Relaxed surfaces of CsTeSbO6 (Imma)

Miller indices refer to the conventional cell with roughly a = 7.3 Å, b = 7.2 Å, c = 10.2 Å. A slab's termination, or an adsorbate's site, needn't be the most stable one. Unless it was free, the lattice is the bulk crystal's, which may come from another functional.

A (112) slab (6 Cs, 36 O, 6 Sb and 6 Te atoms), relaxed in r2SCAN with the first 24 atoms held:
54
Lattice="7.2392 0 0 0.0454 10.2294 0 0 0 27.2693" pbc="T T F"
O 0.401 3.826 11.839
O 3.262 3.862 11.809
O 4.061 6.384 11.81
O 6.862 6.42 11.84
Sb 1.824 2.549 12.219
Te 5.466 7.664 12.219
O 0.387 1.236 12.629
O 3.248 1.272 12.599
O 4.071 8.908 12.598
O 6.872 8.945 12.628
Te 0 0 14.029
Sb 3.62 0 14.029
O 5.474 0.722 14.039
Cs 5.453 3.836 14.022
Cs 1.831 6.393 14.035
O 5.45 6.95 13.988
O 1.811 9.508 14.019
O 1.834 3.279 14.07
O 0.413 1.285 15.429
O 6.898 8.993 15.429
O 3.214 1.321 15.46
O 4.037 8.957 15.459
Te 1.818 2.565 15.839
Sb 5.461 7.68 15.839
O 5.25 8.847 7.504
O 0.353 0.968 8.386
Te 1.539 2.34 8.579
Sb 5.453 7.549 8.734
O 6.991 6.459 8.939
O 0.283 3.733 8.981
O 3.191 3.88 9.038
O 3.892 6.504 9.032
Cs 5.244 1.441 10.031
Cs 1.746 8.921 10.17
O 1.906 1.785 10.401
O 5.42 4.513 10.394
Sb 0.048 5.085 10.378
Te 3.595 5.08 10.364
O 1.844 5.866 10.526
O 5.511 8.462 10.461
O 6.784 6.258 15.854
O 0.347 3.79 16.226
O 3.194 4.042 16.177
O 3.954 6.636 16.738
Sb 7.118 5.255 17.399
Cs 5.432 1.323 17.506
O 1.904 2.097 17.605
O 5.405 4.314 17.612
Cs 1.849 9.156 17.565
Te 3.558 5.067 17.722
O 1.699 5.82 17.787
O 6.166 8.015 17.756
O 6.181 6.782 18.482
O 3.521 4.801 19.485

A (011) slab (8 Cs, 48 O, 8 Sb and 8 Te atoms), relaxed in r2SCAN:
72
Lattice="7.2392 0 0 -0.057 12.5056 0 0 0 28.2231" pbc="T T F"
Te 1.78 11.404 8.29
Cs 5.502 1.878 8.808
O 1.873 0.602 9.034
Cs 1.687 6.987 9.022
O 0.334 10.527 9.061
O 3.199 10.518 9.138
O 7.039 4.475 9.292
O 4.15 5.07 9.489
O 4.771 6.398 9.486
O 3.226 2.42 10.618
O 5.34 10.97 10.603
O 0.405 2.304 10.723
O 6.747 8.484 10.667
O 3.912 8.548 10.818
Sb 1.85 1.087 11.088
Te 0.036 4.194 11.065
O 1.837 4.874 11.05
Te 3.606 10.388 11.136
Sb 7.15 10.36 11.096
Sb 3.665 4.252 11.302
Sb 5.341 7.208 11.277
O 0.373 12.244 11.259
O 3.234 12.257 11.304
O 5.494 3.534 11.507
O 1.798 9.841 11.461
O 6.827 5.977 11.691
O 4.062 5.99 12.108
O 0.376 3.741 13.002
O 6.782 10.316 13.044
O 4.03 10.351 13
O 1.836 1.366 13.058
O 5.499 7.9 13.131
Cs 5.483 1.042 13.219
O 3.302 3.654 13.16
Cs 1.696 7.318 13.424
Te 1.782 3 14.083
Te 5.422 9.493 14.14
Cs 5.508 5.175 14.799
Cs 1.721 11.451 15.004
O 1.705 4.593 15.092
O 3.902 8.839 15.063
O 3.174 2.142 15.223
O 0.422 2.176 15.179
O 6.828 8.752 15.221
O 5.368 11.127 15.165
O 3.142 6.502 16.115
O 0.377 6.516 16.532
O 1.71 8.959 16.716
O 5.406 2.652 16.762
O 3.97 0.236 16.919
Sb 1.864 5.285 16.946
Sb 3.539 8.241 16.921
O 6.831 0.249 16.964
Sb 0.054 2.133 17.127
Te 3.598 2.104 17.088
Sb 5.354 11.405 17.135
O 5.368 7.619 17.173
Te 7.168 8.299 17.158
O 3.292 3.945 17.405
O 6.799 10.189 17.501
O 1.864 1.523 17.62
O 0.457 4.009 17.556
O 3.978 10.073 17.605
O 2.434 6.095 18.737
O 3.055 7.423 18.734
O 0.165 8.018 18.931
O 4.005 1.975 19.085
O 6.87 1.966 19.162
Cs 5.517 5.506 19.201
O 5.331 11.891 19.189
Cs 1.702 10.615 19.416
Te 5.424 1.089 19.933

A (231) slab (12 Cs, 72 O, 12 Sb and 12 Te atoms), relaxed in r2SCAN with the first 42 atoms held:
108
Lattice="7.2392 0 0 3.5678 18.785 0 0 0 28.0634" pbc="T T F"
O 8.936 16.856 11.845
O 1.789 1.902 11.918
O 3.923 18.391 11.989
O 6.784 18.353 11.962
Te 1.773 3.798 12.132
O 1.757 5.693 12.346
O 3.191 7.989 12.275
O 7.569 8.027 12.302
O 5.416 9.523 12.42
O 3.957 15.648 12.803
O 6.758 15.668 12.76
Cs 5.377 5.888 12.869
Sb 1.779 0.315 13.118
Sb 3.563 9.707 13.118
Te 7.182 9.707 13.118
O 3.168 3.766 13.432
Cs 8.987 13.526 13.366
O 7.607 3.746 13.475
O 8.948 9.891 13.816
O 6.796 11.388 13.934
O 5.368 13.721 13.889
O 3.935 11.426 13.96
Te 5.352 15.617 14.103
O 3.202 1.023 14.246
O 0.341 1.061 14.273
O 5.336 17.512 14.317
O 5.428 2.558 14.391
O 6.769 8.702 14.731
O 3.969 8.683 14.774
Cs 8.957 17.707 14.84
Sb 3.574 2.741 15.089
Te 7.194 2.741 15.089
Sb 5.358 12.134 15.089
Cs 1.76 6.561 15.337
O 3.947 15.566 15.447
O 6.748 15.585 15.403
O 1.72 2.925 15.787
O 6.807 4.422 15.905
O 3.946 4.46 15.931
O 5.38 6.756 15.86
Te 5.364 8.651 16.074
O 6.782 12.842 16.217
O 4.291 5.213 7.588
O 5.398 0.51 7.665
O 6.722 3.601 7.989
Te 8.968 17.612 8.267
Cs 1.453 1.379 8.504
O 1.862 4.629 8.588
O 7.612 11.134 8.939
O 3.09 11.165 8.883
Te 3.612 5.027 9.239
Cs 5.385 8.992 9.189
Sb 7.206 4.815 9.28
Sb 9.006 14.057 9.267
O 10.391 17.8 9.517
O 7.56 17.813 9.57
O 1.72 8.895 9.924
O 7.557 6.588 9.955
O 3.251 6.689 9.996
O 5.354 4.99 10.066
Te 9 10.814 10.131
O 3.202 15.043 10.155
O 7.556 15.093 10.172
O 5.404 16.488 10.443
O 3.192 3.827 10.746
O 8.963 12.731 10.657
O 7.597 3.75 10.861
Cs 5.37 12.795 10.857
Sb 1.75 7.354 11.124
Sb 3.573 16.684 11.144
Te 7.151 16.689 11.143
Cs 5.372 1.669 11.409
O 3.156 10.711 11.483
O 7.59 10.7 11.537
O 3.893 12.867 16.245
O 5.346 10.543 16.316
O 8.996 14.444 16.376
Cs 8.971 10.687 16.623
O 3.982 1.731 16.729
O 6.779 1.767 16.69
Sb 5.374 5.101 17.089
Te 3.537 14.566 17.058
Sb 7.132 14.57 17.066
O 3.922 8.644 17.408
O 6.759 8.663 17.39
Cs 5.325 18.483 17.36
O 8.994 18.518 17.638
O 5.287 14.626 17.834
O 3.194 16.242 17.907
O 7.453 16.282 17.939
Te 5.364 1.645 18.098
O 6.814 5.832 18.236
O 5.351 3.575 18.289
O 3.917 5.873 18.26
O 1.772 7.118 18.413
O 8.963 12.884 18.585
O 2.905 13.654 18.782
O 7.797 13.659 18.806
Cs 1.767 3.498 18.887
Sb 8.937 17.073 18.932
Te 3.554 7.602 18.956
Sb 7.14 7.58 18.97
O 6.754 1.421 19.309
O 4.026 1.353 19.353
Cs 5.464 11.109 19.601
O 5.296 7.685 19.724
O 3.009 8.854 20.134
O 7.59 8.829 20.248

A (231) slab (12 Cs, 72 O, 12 Sb and 12 Te atoms), relaxed in r2SCAN with the first 42 atoms held:
108
Lattice="7.2392 0 0 3.5678 18.785 0 0 0 28.0634" pbc="T T F"
O 8.936 16.856 11.845
O 1.789 1.902 11.918
O 3.923 18.391 11.989
O 6.784 18.353 11.962
Te 1.773 3.798 12.132
O 1.757 5.693 12.346
O 3.191 7.989 12.275
O 7.569 8.027 12.302
O 5.416 9.523 12.42
O 3.957 15.648 12.803
O 6.758 15.668 12.76
Cs 5.377 5.888 12.869
Sb 1.779 0.315 13.118
Sb 3.563 9.707 13.118
Te 7.182 9.707 13.118
O 3.168 3.766 13.432
Cs 8.987 13.526 13.366
O 7.607 3.746 13.475
O 8.948 9.891 13.816
O 6.796 11.388 13.934
O 5.368 13.721 13.889
O 3.935 11.426 13.96
Te 5.352 15.617 14.103
O 3.202 1.023 14.246
O 0.341 1.061 14.273
O 5.336 17.512 14.317
O 5.428 2.558 14.391
O 6.769 8.702 14.731
O 3.969 8.683 14.774
Cs 8.957 17.707 14.84
Sb 3.574 2.741 15.089
Te 7.194 2.741 15.089
Sb 5.358 12.134 15.089
Cs 1.76 6.561 15.337
O 3.947 15.566 15.447
O 6.748 15.585 15.403
O 1.72 2.925 15.787
O 6.807 4.422 15.905
O 3.946 4.46 15.931
O 5.38 6.756 15.86
Te 5.364 8.651 16.074
O 6.782 12.842 16.217
O 4.29 5.225 7.587
O 5.394 0.517 7.671
O 6.72 3.588 7.998
Te 8.968 17.616 8.265
Cs 1.465 1.374 8.528
O 1.861 4.626 8.589
O 7.61 11.13 8.938
O 3.09 11.163 8.883
Te 3.611 5.029 9.236
Cs 5.382 8.987 9.187
Sb 7.205 4.812 9.28
Sb 9.006 14.058 9.267
O 10.391 17.799 9.516
O 7.559 17.811 9.569
O 1.719 8.894 9.923
O 7.557 6.586 9.956
O 3.25 6.689 9.996
O 5.353 4.987 10.064
Te 8.999 10.813 10.13
O 3.201 15.041 10.158
O 7.556 15.092 10.174
O 5.404 16.489 10.443
O 3.191 3.828 10.745
O 8.96 12.73 10.654
O 7.596 3.75 10.862
Cs 5.37 12.792 10.857
Sb 1.75 7.353 11.125
Sb 3.573 16.684 11.144
Te 7.151 16.688 11.144
Cs 5.371 1.672 11.409
O 3.155 10.712 11.482
O 7.59 10.699 11.537
O 3.893 12.866 16.244
O 5.349 10.543 16.316
O 8.996 14.444 16.376
Cs 8.968 10.68 16.637
O 3.985 1.729 16.726
O 6.777 1.77 16.69
Sb 5.37 5.108 17.088
Te 3.537 14.566 17.058
Sb 7.131 14.571 17.065
O 3.921 8.635 17.4
O 6.746 8.657 17.406
Cs 5.323 18.49 17.365
O 9.003 18.522 17.65
O 5.287 14.627 17.834
O 3.193 16.243 17.907
O 7.453 16.287 17.934
Te 5.363 1.652 18.1
O 6.812 5.837 18.233
O 3.903 5.894 18.229
O 5.342 3.581 18.292
O 1.762 7.095 18.484
O 8.961 12.889 18.588
O 2.905 13.656 18.782
O 7.798 13.668 18.808
Cs 1.771 3.519 18.881
Sb 8.936 17.067 18.934
Te 3.55 7.617 18.961
Sb 7.12 7.578 18.993
O 4.02 1.357 19.348
O 6.757 1.438 19.309
Cs 5.44 11.124 19.606
O 5.276 7.615 19.762
O 3.044 8.956 20.058
O 7.547 8.852 20.252

A (121) slab (8 Cs, 48 O, 8 Sb and 8 Te atoms), relaxed in r2SCAN with the first 28 atoms held:
72
Lattice="7.2392 0 0 3.5794 11.9825 0 0 0 28.6943" pbc="T T F"
O 5.428 4.029 12.378
O 3.202 2.492 12.488
O 7.58 2.534 12.508
Cs 8.999 8.133 12.653
O 1.768 0.239 12.936
Sb 3.574 4.325 13.037
Te 7.194 4.325 13.037
Te 5.364 10.316 13.037
O 5.38 8.412 13.138
Cs 5.389 0.517 13.42
O 6.807 6.117 13.565
O 3.946 6.159 13.585
O 1.72 4.621 13.695
O 6.759 10.499 14.324
O 3.959 10.487 14.37
Sb 5.37 7.043 14.582
O 3.98 3.587 14.839
O 6.781 3.599 14.793
O 9.019 9.465 15.468
O 6.793 7.928 15.578
O 3.932 7.969 15.598
Cs 1.771 1.587 15.743
O 5.359 5.675 16.026
Te 5.376 3.77 16.127
Te 3.546 9.761 16.127
Sb 7.165 9.761 16.127
O 5.392 1.865 16.228
Cs 8.98 5.953 16.51
O 7.836 11.463 8.268
Sb 8.864 8.16 8.441
O 3.086 4.877 8.576
O 7.614 5.022 8.69
O 3.119 9.327 8.984
Cs 5.285 2.729 9.201
O 5.33 10.639 9.278
O 7.449 9.016 9.495
Te 1.782 4.925 9.906
O 9.148 6.915 9.937
Te 7.154 10.905 9.874
O 1.724 2.992 10.036
Sb 3.561 10.845 10.087
Cs 5.306 6.976 10.269
O 0.268 0.727 10.481
O 3.228 0.701 10.512
O 8.945 11.049 10.687
O 3.174 5.055 11.243
O 7.636 5.111 11.314
Sb 1.774 1.639 11.456
O 6.709 10.164 11.666
O 3.931 10.039 11.789
O 10.429 11.593 16.637
O 5.324 10.103 16.783
O 7.581 11.538 16.818
O 6.836 3.98 17.323
O 3.974 3.954 17.515
Sb 5.465 0.489 17.708
O 7.645 8.872 17.883
O 3.111 9.081 17.871
O 1.849 2.86 18.441
O 6.878 1.437 18.733
O 3.986 1.292 18.791
Sb 7.235 3.313 19.088
Te 3.606 3.071 19.216
O 9.177 11.176 19.22
Te 8.901 9.313 19.259
Cs 5.276 11.179 19.693
O 5.367 3.578 19.775
O 7.754 4.803 20.04
Cs 5.555 6.882 20.159
O 2.9 8.495 20.314
O 7.513 9.245 20.457
O 2.954 3.332 20.866

A (114) slab (10 Cs, 60 O, 10 Sb and 10 Te atoms), relaxed in r2SCAN with the first 35 atoms held:
90
Lattice="10.2295 0 0 5.0505 11.4405 0 0 0 27.5824" pbc="T T F"
Sb 7.64 3.426 11.68
Te 10.165 9.146 11.68
O 6.369 1.95 11.772
O 3.779 1.202 12.023
Cs 6.337 7.434 12.244
O 13.453 7.407 12.217
O 9.451 7.472 12.249
O 8.959 2.198 12.521
O 1.255 1.45 12.771
Sb 10.181 5.713 12.825
Te 7.592 11.433 12.825
O 8.879 9.976 12.88
O 11.403 9.228 13.129
Cs 3.796 3.992 13.406
O 6.91 4.018 13.433
O 10.911 3.954 13.401
O 6.354 10.224 13.628
O 13.993 9.475 13.879
Te 10.197 2.279 13.97
Sb 12.723 7.999 13.97
O 11.452 6.523 14.062
O 8.862 5.775 14.313
O 3.255 0.54 14.507
Cs 6.369 0.567 14.534
O 9.483 0.604 14.54
O 3.812 6.771 14.812
Te 7.624 4.566 15.115
O 6.337 6.023 15.061
Sb 5.034 10.286 15.115
O 8.911 3.108 15.17
O 1.206 2.361 15.419
O 5.764 8.527 15.691
Cs 8.879 8.565 15.697
O 11.993 8.592 15.724
O 6.386 3.357 15.918
O 7.478 9.935 7.624
O 5.936 3.814 8.052
Te 7.815 1.969 8.302
Sb 5.024 8.163 8.333
O 9.175 0.785 8.469
Cs 9.133 6.328 8.82
O 5.706 6.355 8.787
O 12.188 6.228 8.853
O 6.407 0.965 9.08
O 3.693 0.428 9.311
Sb 7.653 10.258 9.441
Te 5.178 4.629 9.485
O 6.125 9.008 9.688
O 8.311 3.006 9.849
O 3.68 8.159 9.759
Cs 1.284 2.809 9.957
O 4.35 2.985 10.082
O 8.883 9.003 10.245
Sb 5.061 1.159 10.505
Te 12.692 6.865 10.491
O 11.388 8.314 10.471
O 3.875 5.449 10.612
O 6.413 4.753 10.868
O 10.795 10.834 11.119
O 6.851 10.962 11.123
Cs 13.886 10.833 11.17
O 11.508 5.619 11.363
O 8.923 4.896 11.59
O 4.088 2.302 15.957
Sb 2.53 1.143 16.218
Te 5.032 6.837 16.25
O 6.259 11.172 16.425
O 13.943 10.349 16.57
O 4.236 5.128 16.691
O 8.308 5.144 16.807
O 8.769 11.136 17.137
Sb 4.909 3.41 17.313
Cs 11.368 5.387 17.251
O 11.549 10.85 17.286
O 3.769 7.627 17.48
Te 12.743 9.12 17.455
O 6.294 6.83 17.667
Cs 9.007 1.63 18.127
O 2.479 1.918 18.11
O 3.071 3.23 18.227
O 11.29 8.273 18.205
O 5.585 1.739 18.333
Te 10.144 11.402 18.344
Sb 7.442 5.426 18.584
O 5.949 4.21 18.736
O 13.379 9.79 19.06
O 8.843 4.37 19.29
Cs 6.015 9.112 19.622
O 7.685 6.753 19.88
O 9.736 10.776 19.951

A (114) slab (10 Cs, 60 O, 10 Sb and 10 Te atoms), relaxed in r2SCAN with the first 35 atoms held:
90
Lattice="10.2295 0 0 5.0505 11.4405 0 0 0 27.5824" pbc="T T F"
Sb 7.64 3.426 11.68
Te 10.165 9.146 11.68
O 6.369 1.95 11.772
O 3.779 1.202 12.023
Cs 6.337 7.434 12.244
O 13.453 7.407 12.217
O 9.451 7.472 12.249
O 8.959 2.198 12.521
O 1.255 1.45 12.771
Sb 10.181 5.713 12.825
Te 7.592 11.433 12.825
O 8.879 9.976 12.88
O 11.403 9.228 13.129
Cs 3.796 3.992 13.406
O 6.91 4.018 13.433
O 10.911 3.954 13.401
O 6.354 10.224 13.628
O 13.993 9.475 13.879
Te 10.197 2.279 13.97
Sb 12.723 7.999 13.97
O 11.452 6.523 14.062
O 8.862 5.775 14.313
O 3.255 0.54 14.507
Cs 6.369 0.567 14.534
O 9.483 0.604 14.54
O 3.812 6.771 14.812
Te 7.624 4.566 15.115
O 6.337 6.023 15.061
Sb 5.034 10.286 15.115
O 8.911 3.108 15.17
O 1.206 2.361 15.419
O 5.764 8.527 15.691
Cs 8.879 8.565 15.697
O 11.993 8.592 15.724
O 6.386 3.357 15.918
O 7.493 9.935 7.621
O 5.935 3.815 8.052
Te 7.814 1.971 8.301
Sb 5.02 8.16 8.332
O 9.176 0.789 8.466
Cs 9.136 6.332 8.818
O 5.707 6.356 8.791
O 12.189 6.225 8.854
O 6.408 0.965 9.08
O 3.693 0.43 9.311
Sb 7.655 10.259 9.439
Te 5.177 4.629 9.486
O 6.123 9.013 9.68
O 8.311 3.006 9.849
O 3.679 8.159 9.759
Cs 1.282 2.81 9.957
O 4.35 2.986 10.081
O 8.883 9.003 10.246
Sb 5.061 1.159 10.505
Te 12.693 6.865 10.492
O 11.388 8.313 10.471
O 3.876 5.449 10.614
O 6.413 4.752 10.868
O 10.795 10.834 11.118
O 6.852 10.961 11.122
Cs 13.887 10.833 11.169
O 11.508 5.618 11.363
O 8.923 4.895 11.589
O 4.087 2.299 15.963
Sb 2.529 1.142 16.217
Te 5.031 6.836 16.252
O 6.258 11.173 16.427
O 13.939 10.35 16.564
O 4.232 5.123 16.686
O 8.307 5.146 16.805
O 8.756 11.14 17.155
Sb 4.912 3.412 17.313
Cs 11.362 5.384 17.257
O 11.538 10.844 17.276
O 3.768 7.626 17.48
Te 12.742 9.118 17.457
O 6.292 6.825 17.667
Cs 9.006 1.62 18.129
O 2.456 1.934 18.107
O 3.072 3.228 18.24
O 11.289 8.268 18.204
O 5.583 1.739 18.336
Te 10.146 11.401 18.347
Sb 7.448 5.421 18.588
O 5.943 4.214 18.739
O 13.379 9.81 19.05
O 8.837 4.338 19.279
Cs 6.082 9.166 19.567
O 7.703 6.762 19.862
O 9.737 10.774 19.954

A (001) slab (6 Cs, 36 O, 6 Sb and 6 Te atoms), relaxed in r2SCAN:
54
Lattice="7.2106 0 0 0 7.2561 0 0 0 31.749" pbc="T T F"
O 0 2.426 7.596
Te 0 4.141 8.101
Cs 3.605 1.703 9.366
O 1.436 4.017 9.395
O 5.775 4.017 9.395
O 0.739 6.789 9.636
O 6.471 6.789 9.636
O 3.605 5.672 10.027
Sb 1.761 5.408 10.796
Sb 5.45 5.408 10.796
O 0 5.107 11.631
Cs 0 1.827 11.918
O 2.27 3.919 11.997
O 4.94 3.919 11.997
O 2.177 6.858 12.09
O 5.034 6.858 12.09
O 3.605 1.755 12.598
Te 3.605 3.57 13.3
Te 3.605 7.213 13.321
O 3.605 5.389 13.987
O 2.233 0.322 14.593
O 4.978 0.322 14.593
O 2.217 3.214 14.555
O 4.994 3.214 14.555
Cs 0 5.418 14.635
O 0 1.794 15.124
Sb 1.803 1.777 15.875
Sb 5.408 1.777 15.875
O 3.605 1.794 16.625
Cs 3.605 5.418 17.114
O 1.372 0.322 17.156
O 5.838 0.322 17.156
O 1.388 3.214 17.194
O 5.822 3.214 17.194
O 0 5.389 17.762
Te 0 3.57 18.449
Te 0 7.213 18.428
O 0 1.755 19.151
O 1.428 6.858 19.659
O 5.782 6.858 19.659
Cs 3.605 1.827 19.831
O 1.335 3.919 19.752
O 5.876 3.919 19.752
O 3.605 5.107 20.118
Sb 1.845 5.408 20.953
Sb 5.366 5.408 20.953
O 0 5.672 21.722
O 2.866 6.789 22.113
O 4.345 6.789 22.113
Cs 0 1.703 22.383
O 2.17 4.017 22.354
O 5.041 4.017 22.354
Te 3.605 4.141 23.648
O 3.605 2.426 24.153

A (121) slab (8 Cs, 48 O, 8 Sb and 8 Te atoms), relaxed in r2SCAN with the first 29 atoms held:
72
Lattice="7.2392 0 0 3.5794 11.9825 0 0 0 28.1107" pbc="T T F"
O 10.406 11.257 11.749
O 7.605 11.244 11.795
O 1.825 5.14 12.424
O 6.839 3.602 12.534
O 3.978 3.644 12.554
Cs 5.396 9.244 12.699
O 5.405 1.349 12.981
Te 3.591 5.436 13.082
Sb 7.211 5.436 13.082
Te 9 11.427 13.082
O 9.017 9.522 13.183
Cs 1.786 1.628 13.466
O 3.205 7.228 13.611
O 7.583 7.27 13.631
O 5.357 5.732 13.741
O 7.595 11.598 14.416
O 10.396 11.61 14.37
Sb 9.006 8.154 14.627
O 3.178 4.71 14.839
O 7.617 4.698 14.885
O 5.416 10.576 15.514
O 3.191 9.038 15.624
O 7.569 9.08 15.644
Cs 5.408 2.697 15.789
O 8.996 6.785 16.071
Te 1.773 4.881 16.172
Sb 3.563 10.872 16.172
Te 7.182 10.872 16.172
O 1.789 2.976 16.273
O 1.125 0.541 8.29
O 2.405 1.023 8.496
Sb 5.37 9.219 8.516
O 4.051 6.129 8.718
O 6.766 6.081 8.653
O 6.871 10.308 9.17
Cs 1.823 4.017 9.29
O 9.075 11.855 9.296
O 3.873 10.194 9.391
Te 0.039 0.011 10.033
Sb 3.593 0.048 10.02
Te 5.437 6.041 9.952
O 5.412 4.107 10.08
O 5.462 8.033 10.058
Cs 8.981 8.098 10.284
O 6.964 1.824 10.55
O 3.943 1.871 10.555
O 1.778 0.039 10.862
O 6.814 6.187 11.311
O 4.023 6.189 11.358
Sb 5.428 2.756 11.491
Cs 5.379 7.125 16.554
O 0.343 0.705 16.766
O 3.213 0.663 16.778
O 8.944 11.19 16.83
O 3.121 5.104 17.531
O 7.551 5.055 17.461
Sb 1.757 1.612 17.762
O 3.886 10.117 18.01
O 6.808 10.11 17.964
O 7.511 2.54 18.712
O 3.195 2.483 18.794
O 5.376 3.706 18.925
O 1.744 0.265 19.214
Te 7.163 4.379 19.198
Te 5.346 10.226 19.217
Sb 3.486 4.331 19.301
Cs 9.098 7.763 19.33
Cs 5.392 0.584 19.438
O 5.329 8.449 19.683
O 6.687 5.94 19.937
O 1.618 4.397 20.047
O 3.878 5.734 20.393

A (121) slab (8 Cs, 48 O, 8 Sb and 8 Te atoms), relaxed in r2SCAN with the first 29 atoms held:
72
Lattice="7.2392 0 0 3.5794 11.9825 0 0 0 28.1107" pbc="T T F"
O 10.406 11.257 11.749
O 7.605 11.244 11.795
O 1.825 5.14 12.424
O 6.839 3.602 12.534
O 3.978 3.644 12.554
Cs 5.396 9.244 12.699
O 5.405 1.349 12.981
Te 3.591 5.436 13.082
Sb 7.211 5.436 13.082
Te 9 11.427 13.082
O 9.017 9.522 13.183
Cs 1.786 1.628 13.466
O 3.205 7.228 13.611
O 7.583 7.27 13.631
O 5.357 5.732 13.741
O 7.595 11.598 14.416
O 10.396 11.61 14.37
Sb 9.006 8.154 14.627
O 3.178 4.71 14.839
O 7.617 4.698 14.885
O 5.416 10.576 15.514
O 3.191 9.038 15.624
O 7.569 9.08 15.644
Cs 5.408 2.697 15.789
O 8.996 6.785 16.071
Te 1.773 4.881 16.172
Sb 3.563 10.872 16.172
Te 7.182 10.872 16.172
O 1.789 2.976 16.273
O 1.105 0.614 8.289
O 2.409 1.007 8.463
Sb 5.38 9.214 8.509
O 4.046 6.127 8.721
O 6.765 6.091 8.654
O 6.877 10.313 9.16
Cs 1.815 4.029 9.326
O 9.076 11.854 9.295
O 3.884 10.216 9.358
Te 0.036 0.015 10.038
Sb 3.599 0.044 10.026
Te 5.435 6.039 9.952
O 5.415 4.104 10.077
O 5.454 8.036 10.055
Cs 8.991 8.1 10.307
O 6.961 1.825 10.55
O 3.942 1.87 10.544
O 1.779 0.045 10.85
O 6.812 6.186 11.307
O 4.022 6.185 11.354
Sb 5.424 2.757 11.499
Cs 5.422 7.056 16.511
O 0.405 0.688 16.73
O 3.264 0.696 16.72
O 8.954 11.191 16.833
O 3.171 5.153 17.431
O 7.608 5.059 17.548
Sb 1.821 1.583 17.737
O 6.843 10.133 17.949
O 3.902 10.115 18.018
O 5.411 4.173 18.409
O 7.513 2.401 18.664
O 3.215 2.57 18.81
Cs 9.147 7.83 19.035
O 1.897 0.244 19.169
Sb 3.554 4.44 19.197
Te 5.38 10.175 19.213
Te 7.141 4.13 19.258
O 5.508 8.354 19.488
Cs 5.343 0.594 19.604
O 1.619 4.693 19.849
O 4 5.866 20.248
O 6.434 3.835 20.882

A (211) slab (8 Cs, 48 O, 8 Sb and 8 Te atoms), relaxed in r2SCAN with the first 28 atoms held:
72
Lattice="7.2392 0 0 3.6144 12.0236 0 0 0 28.6526" pbc="T T F"
O 7.258 7.889 12.34
O 4.998 6.348 12.409
O 2.197 6.392 12.428
Cs 7.226 0.015 12.6
O 3.587 4.181 12.852
Sb 3.597 2.196 12.987
Sb 5.404 8.208 12.987
Te 9.024 8.208 12.987
O 3.607 0.211 13.123
Cs 7.207 4.377 13.375
O 8.611 10.025 13.546
O 3.55 8.527 13.635
O 5.81 10.068 13.566
O 2.159 2.39 14.349
O 5.02 2.401 14.304
Te 7.205 10.944 14.527
O 8.637 7.474 14.705
O 5.776 7.463 14.75
O 7.246 1.337 15.419
O 8.601 11.82 15.488
O 5.8 11.864 15.508
Cs 3.59 5.487 15.679
O 7.189 9.653 15.931
Te 1.773 1.657 16.067
Sb 5.392 1.657 16.067
Sb 7.2 7.668 16.067
O 7.21 5.683 16.202
Cs 3.571 9.849 16.455
O 5.979 3.315 8.226
O 4.831 8.661 8.448
Te 10.712 11.812 8.546
O 9.664 9.967 8.725
O 1.223 1.317 8.785
Cs 6.852 6.507 9.084
O 3.578 2.416 9.246
O 5.745 0.754 9.488
Te 5.394 2.726 9.84
Sb 3.675 8.931 9.924
Sb 1.793 2.666 10.025
O 3.517 6.853 10.039
O 4.289 10.991 10.017
Cs 7.188 10.895 10.302
O 2.13 4.567 10.447
O 4.974 4.569 10.448
O 7.182 3.002 10.615
O 5.106 8.916 11.235
O 9.441 9.016 11.277
Te 3.59 5.505 11.397
O 4.996 2.029 11.593
O 2.149 1.867 11.715
O 3.538 2.019 16.715
O 1.345 3.478 16.679
O 5.793 3.504 16.692
O 5.678 7.845 17.343
O 8.591 7.911 17.44
Te 7.175 4.394 17.64
O 5.795 0.85 17.808
O 1.361 0.924 17.786
O 8.592 5.242 18.646
O 5.721 5.306 18.578
O 3.56 6.476 18.743
Te 5.325 7.174 19.046
O 7.15 3.157 19.097
Sb 7.158 1.206 19.172
Sb 8.913 7.102 19.154
Cs 3.554 2.936 19.622
O 7.033 7.247 19.872
O 4.79 8.67 19.898
O 1.296 0.759 20.378
O 5.811 0.825 20.444
Cs 7.208 10.619 20.44
O 9.364 8.284 20.483

A (211) slab (8 Cs, 48 O, 8 Sb and 8 Te atoms), relaxed in r2SCAN with the first 28 atoms held:
72
Lattice="7.2392 0 0 3.6144 12.0236 0 0 0 28.6526" pbc="T T F"
O 7.258 7.889 12.34
O 4.998 6.348 12.409
O 2.197 6.392 12.428
Cs 7.226 0.015 12.6
O 3.587 4.181 12.852
Sb 3.597 2.196 12.987
Sb 5.404 8.208 12.987
Te 9.024 8.208 12.987
O 3.607 0.211 13.123
Cs 7.207 4.377 13.375
O 8.611 10.025 13.546
O 3.55 8.527 13.635
O 5.81 10.068 13.566
O 2.159 2.39 14.349
O 5.02 2.401 14.304
Te 7.205 10.944 14.527
O 8.637 7.474 14.705
O 5.776 7.463 14.75
O 7.246 1.337 15.419
O 8.601 11.82 15.488
O 5.8 11.864 15.508
Cs 3.59 5.487 15.679
O 7.189 9.653 15.931
Te 1.773 1.657 16.067
Sb 5.392 1.657 16.067
Sb 7.2 7.668 16.067
O 7.21 5.683 16.202
Cs 3.571 9.849 16.455
O 5.978 3.302 8.222
O 4.857 8.649 8.465
Te 10.703 11.807 8.544
O 9.66 9.976 8.732
O 1.219 1.318 8.785
O 3.58 2.412 9.246
Cs 6.905 6.528 9.159
O 5.749 0.752 9.501
Te 5.394 2.725 9.842
Sb 3.675 8.932 9.922
Sb 1.793 2.663 10.022
O 3.507 6.855 10.038
O 4.3 10.986 10.005
Cs 7.189 10.895 10.308
O 2.132 4.566 10.446
O 4.974 4.57 10.442
O 7.182 3.014 10.609
O 5.101 8.918 11.239
O 9.439 9.015 11.276
Te 3.59 5.504 11.396
O 5 2.034 11.597
O 2.149 1.867 11.713
O 3.538 2.02 16.713
O 1.343 3.479 16.676
O 5.791 3.505 16.687
O 5.678 7.847 17.34
O 8.587 7.91 17.447
Te 7.171 4.393 17.639
O 5.796 0.849 17.807
O 1.36 0.926 17.785
O 8.588 5.238 18.648
O 5.715 5.308 18.571
O 3.557 6.48 18.739
Te 5.322 7.178 19.042
O 7.141 3.156 19.095
Sb 7.157 1.204 19.173
Sb 8.908 7.094 19.159
Cs 3.557 2.934 19.622
O 7.025 7.234 19.876
O 4.79 8.682 19.884
O 1.3 0.763 20.375
O 5.806 0.821 20.44
O 9.357 8.254 20.507
Cs 7.207 10.618 20.47
